Relaxed structures: P6/mmm VB2(10-11) on Pnma GeSe(100)

3 cells of VB2(10-11) on 2 of GeSe(100), with [01-1-1] along [011]; the film is strained by +2.1% and −4.6% in the plane and +0.7% along its normal. The learned potential PET-MAD placed the film on the substrate, for up to three pairs of terminations. DFT then relaxed up to 6 Å on each side of the interface, with the rest of the substrate held and the rest of the film rigid, and the same atoms of each slab alone.

The interface (36 B, 20 Ge, 20 Se and 18 V atoms), relaxed in r2SCAN+rVV10:
94
Lattice="3.7854 4.5711 0 -3.7854 4.5711 0 0 0 51.2" pbc="T T F"
Ge -0.952 2.819 6.856
Ge -0.952 7.391 6.856
Se -2.842 4.536 7.068
Se 0.943 4.536 7.068
Se -0.948 2.262 9.329
Se -0.948 6.833 9.329
Ge -2.841 5.123 9.545
Ge 0.944 5.123 9.545
Ge -0.946 4.04 12.373
Ge 2.839 4.04 12.373
Se 0.946 2.337 12.641
Se 0.946 6.908 12.641
Se -0.946 4.623 14.869
Se 2.839 4.623 14.869
Ge 0.946 1.754 15.137
Ge 0.946 6.325 15.137
Ge -0.946 2.817 17.825
Ge -0.946 7.388 17.825
Se -2.839 4.52 18.093
Se 0.946 4.519 18.093
Se -0.946 2.234 20.321
Se -0.946 6.805 20.321
Ge -2.839 5.103 20.589
Ge 0.946 5.103 20.589
Ge -0.946 4.04 23.277
Ge 2.839 4.04 23.277
Se 0.946 2.337 23.545
Se 0.946 6.908 23.545
Se -0.946 4.623 25.773
Se 2.839 4.623 25.773
Ge 0.946 1.754 26.041
Ge 0.946 6.325 26.041
Ge -0.934 7.858 28.22
Ge -0.91 3.153 28.758
Se 1.008 4.82 28.858
Se -2.877 4.746 29.074
Se -0.902 2.779 31.4
Ge 0.734 4.668 31.718
Se -0.983 6.423 31.695
Ge 0.507 0.789 31.858
B 1.307 4.636 33.839
B 1.26 1.592 33.988
B -2.522 3.119 33.977
V -0.339 3.103 34.327
V 3.488 4.64 34.336
V -0.34 6.186 34.278
B 1.844 3.134 34.423
B -1.932 4.628 34.439
B 1.847 6.162 34.378
B -0.906 1.587 35.85
B -0.889 4.641 35.854
B -0.901 7.685 35.857
V 1.262 1.59 36.225
V -2.527 3.118 36.234
V 1.26 4.637 36.196
B -0.36 3.111 36.525
B 3.426 4.639 36.529
B -0.355 6.164 36.518
B 0.73 3.115 37.843
B -3.058 4.639 37.849
B 0.728 6.16 37.844
V -0.895 1.591 38.181
V -0.892 4.635 38.18
V -0.894 7.684 38.182
B 1.275 1.59 38.489
B -2.511 3.114 38.489
B 1.274 4.637 38.489
B -1.439 3.114 39.813
B 2.347 4.637 39.813
B -1.439 6.161 39.813
V 0.722 3.113 40.138
V -3.063 4.637 40.138
V 0.722 6.16 40.138
B -0.908 1.59 40.457
B -0.908 4.637 40.457
B -0.908 7.685 40.457
B 0.161 1.589 41.784
B 0.161 4.637 41.784
B 0.161 7.684 41.784
V -1.46 3.113 42.063
V 2.326 4.637 42.063
V -1.46 6.16 42.063
B 0.704 3.114 42.444
B -3.081 4.637 42.444
B 0.704 6.161 42.444
V 0.095 1.589 43.944
V 0.095 4.636 43.944
V 0.095 7.684 43.944
B 1.707 3.112 43.976
B -2.078 4.636 43.976
B 1.707 6.16 43.976
B -1.472 3.112 44.379
B 2.313 4.636 44.379
B -1.472 6.16 44.379

The strained slab of P6/mmm VB2(10-11) alone (36 B and 18 V atoms), relaxed in r2SCAN+rVV10:
54
Lattice="3.7854 4.5711 0 -3.7854 4.5711 0 0 0 24" pbc="T T F"
B 1.261 1.59 6.784
B -2.524 3.114 6.784
B 1.261 4.637 6.784
B 1.861 3.114 7.121
B -1.925 4.637 7.121
B 1.861 6.161 7.121
V -0.322 3.114 7.206
V 3.463 4.637 7.206
V -0.322 6.161 7.206
B -0.919 1.59 8.69
B -0.919 4.637 8.69
B -0.919 7.685 8.69
V 1.252 1.59 9.077
V -2.534 3.114 9.077
V 1.252 4.637 9.077
B -0.367 3.114 9.366
B 3.419 4.637 9.366
B -0.367 6.161 9.366
B 0.721 3.114 10.687
B -3.065 4.638 10.687
B 0.721 6.161 10.687
V -0.903 1.59 11.025
V -0.903 4.637 11.025
V -0.903 7.685 11.025
B 1.266 1.59 11.333
B -2.52 3.114 11.333
B 1.265 4.638 11.333
B -1.448 3.114 12.657
B 2.338 4.637 12.657
B -1.448 6.161 12.657
V 0.713 3.113 12.982
V -3.072 4.637 12.982
V 0.713 6.161 12.982
B -0.917 1.59 13.301
B -0.917 4.637 13.301
B -0.917 7.685 13.301
B 0.152 1.59 14.628
B 0.152 4.637 14.628
B 0.152 7.684 14.628
V -1.469 3.113 14.907
V 2.317 4.637 14.907
V -1.469 6.16 14.907
B 0.695 3.114 15.289
B -3.09 4.637 15.289
B 0.695 6.161 15.289
V 0.086 1.589 16.788
B 1.698 3.113 16.82
B -2.087 4.636 16.82
V 0.086 4.636 16.788
B 1.698 6.16 16.82
V 0.086 7.684 16.788
B -1.481 3.113 17.223
B 2.304 4.636 17.223
B -1.481 6.16 17.223
